Relaxed point defects in InSnBr3 (Pnma)

Each is one defect in a periodic cell, named by the atoms that it adds and removes. Nearby atoms may have rearranged, and its site needn't be the most stable one. Unless it was free, the lattice is the bulk crystal's, which may come from another functional.

One interstitial H atom (Br36HIn12Sn12, charge +1), relaxed in r2SCAN:
61
Lattice="8.3537 0 -7.3843 0 -11.2103 0 -8.3537 0 -14.7685" pbc="T T T"
Br 0.401 -2.874 -21.271
Br -1.741 -10.626 -19.572
Br -1.01 -6.097 -19.471
In 0.871 -8.9 -18.736
H 0.393 -5.448 -18.399
In -0.975 -2.453 -18.336
Br -4.494 -8.489 -17.389
Br 1.492 -4.876 -17.431
Br 1.393 -0.557 -17.254
Br -2.886 -4.884 -16.13
Br -2.437 -0.575 -15.901
Br -0.279 -8.536 -15.776
In -4.944 -2.61 -15.169
In 3.45 -2.503 -14.881
Sn 0.015 -11.142 -14.801
Sn -8.255 -5.612 -14.775
In -3.4 -8.47 -14.471
Sn -0.075 -5.585 -14.539
Br -5.876 -6.418 -13.764
Br 2.397 -6.299 -13.669
Br 0.34 -2.955 -13.679
Br -5.38 -10.701 -13.481
Br 2.89 -10.594 -13.449
Br -3.68 -3.095 -12.319
Br -1.605 -10.544 -12.214
Br -1.24 -6.246 -12.028
Br 4.569 -2.742 -12.039
Sn -3.961 -5.651 -11.301
In 0.878 -8.673 -11.221
Sn 4.275 -11.205 -11.055
Sn -4.043 -0.075 -11.075
Sn 4.143 -5.639 -11.019
In -0.695 -2.841 -10.696
Br -4.44 -8.677 -10.155
Br 1.738 -4.809 -9.957
Br 3.873 -8.358 -9.904
Br 1.329 -0.517 -9.802
Br -3.038 -4.979 -8.777
Br 5.464 -4.965 -8.648
Br 5.938 -0.774 -8.542
Br -0.365 -8.417 -8.36
Br -2.427 -0.628 -8.447
In 3.348 -2.693 -7.676
Sn -0.065 -5.548 -7.397
Sn 0.002 -11.146 -7.347
In -3.432 -8.322 -7.136
In 4.881 -8.096 -7.004
Br 0.297 -2.811 -6.414
Br 2.386 -6.184 -6.34
Br 2.939 -10.47 -6.129
Br -1.296 -6.181 -4.988
Br -1.73 -10.389 -4.846
Br 4.366 -2.892 -4.686
In 0.761 -8.432 -3.973
Sn 4.121 -11.121 -3.687
Sn 4.183 -5.576 -3.705
In -0.75 -3.019 -3.4
Br 1.698 -5.025 -2.577
Br 1.223 -0.584 -2.522
Br -0.468 -8.466 -1.072
Sn -0.029 -11.169 -0.128

One interstitial H atom (Br36HIn12Sn12, charge -1), loosely relaxed in r2SCAN:
61
Lattice="8.3537 0 -7.3843 0 -11.2103 0 -8.3537 0 -14.7685" pbc="T T T"
Br 0.232 -2.962 -21.439
Br -1.745 -6.363 -19.619
Br -1.136 -10.683 -19.497
In 0.744 -8.241 -18.905
Sn -4.14 -11.192 -18.479
Sn -4.155 -5.671 -18.432
In -0.698 -2.681 -18.424
Br -4.58 -8.284 -17.329
Br 1.341 -4.963 -17.212
Br 1.764 -0.852 -17.155
Br -2.753 -0.655 -16.146
Br -2.459 -4.909 -15.986
Br -0.336 -8.322 -15.607
In -5.078 -2.74 -15.082
In 3.445 -3.062 -15.009
Sn -0.047 -5.601 -14.853
Sn 0.079 -0.025 -14.711
Sn -8.169 -10.306 -14.567
In -3.348 -8.532 -14.382
H -7.756 -8.72 -13.756
Br 0.423 -2.701 -13.683
Br 2.457 -10.449 -13.571
Br -5.558 -10.919 -13.519
Br 2.828 -6.252 -13.47
Br -5.482 -6.212 -13.514
Br -1.368 -10.646 -12.281
Br -1.707 -6.244 -12.251
Br -3.805 -2.883 -12.038
Br 4.536 -2.911 -11.979
In 0.684 -8.305 -11.372
Sn -4.195 -5.626 -11.129
Sn 4.218 -5.594 -11.084
Sn 4.115 -0.003 -10.953
Sn -4.134 -0.107 -10.934
In -0.738 -2.832 -10.793
Br -4.383 -8.479 -10.176
Br 1.678 -0.813 -9.963
Br 3.61 -8.514 -9.939
Br 1.42 -5.003 -9.88
Br 5.84 -4.759 -8.575
Br 5.468 -0.61 -8.614
Br -2.414 -5.064 -8.545
Br -2.855 -0.795 -8.419
Br -0.283 -8.395 -8.309
In 3.364 -2.798 -7.584
Sn 0.042 -5.669 -7.391
Sn -0.06 -0.168 -7.337
In -3.39 -8.442 -7.164
In 4.826 -8.652 -7.098
Br 2.468 -10.727 -6.292
Br 0.231 -2.812 -6.288
Br 2.945 -6.263 -6.182
Br -1.325 -10.59 -4.973
Br -1.677 -6.366 -4.981
Br 4.516 -2.683 -4.659
In 0.744 -8.353 -4.166
In -0.723 -2.472 -3.128
Br 1.256 -4.943 -2.519
Br 1.835 -0.59 -2.51
Br -0.949 -8.267 -1.697
Sn -0.072 -5.638 -0.167

One interstitial H atom (Br36HIn12Sn12, atomic moments summing to 0.7 μB), loosely relaxed in r2SCAN:
61
Lattice="8.3537 0 -7.3843 0 -11.2103 0 -8.3537 0 -14.7685" pbc="T T T"
Sn 0.17 -10.372 -21.633
Br 0.177 -2.756 -21.338
H 0.684 -8.848 -20.498
Br -1.425 -6.256 -19.872
Br -1.364 -10.71 -19.312
In 0.88 -7.75 -18.9
In -0.828 -2.582 -18.377
Sn -4.303 -11.177 -18.335
Br -4.632 -8.459 -17.433
Br 1.343 -5.068 -17.423
Br 1.866 -1.013 -17.282
Br -0.444 -8.238 -16.176
Br -2.519 -4.857 -15.983
Br -2.811 -0.648 -15.983
Sn -0.102 -5.679 -15.05
In -5.096 -2.671 -15.075
In 3.516 -3.154 -15.024
Sn 0.149 -0.058 -14.734
In -3.297 -8.718 -14.561
Br 0.438 -2.659 -13.8
Br 2.527 -10.445 -13.585
Br -5.494 -10.972 -13.507
Br -5.565 -6.369 -13.478
Br 2.825 -6.288 -13.47
Br -1.25 -10.574 -12.435
Br -1.655 -6.401 -12.374
Br -3.789 -2.973 -12.14
Br 4.582 -2.962 -12.059
In 0.837 -8.334 -11.347
Sn -4.029 -5.647 -11.181
Sn 4.227 -5.596 -11.104
Sn 4.191 -11.192 -10.898
Sn -4.126 -0.14 -10.946
In -0.719 -2.748 -10.797
Br -4.867 -8.582 -10.226
Br 3.789 -8.557 -9.927
Br 1.297 -4.981 -9.784
Br 1.508 -0.725 -9.759
Br -2.439 -5.139 -8.583
Br 5.877 -4.735 -8.584
Br 5.609 -0.573 -8.575
Br -2.742 -0.876 -8.446
Br -0.208 -8.345 -8.324
In 3.369 -2.744 -7.635
Sn 0.04 -5.68 -7.406
Sn -0.051 -0.115 -7.309
In -3.442 -8.408 -7.187
In 4.863 -8.686 -6.998
Br 2.939 -6.244 -6.279
Br 0.273 -2.729 -6.345
Br 2.507 -10.693 -6.188
Br -1.787 -6.466 -4.888
Br -1.572 -10.572 -4.809
Br 4.417 -2.879 -4.64
In 0.65 -8.425 -4.065
Sn 4.027 -5.566 -3.782
In -0.728 -2.437 -3.229
Br 1.477 -4.911 -2.836
Br 1.597 -0.484 -2.352
Br -0.648 -8.218 -1.334
Sn -0.067 -5.439 -0.121
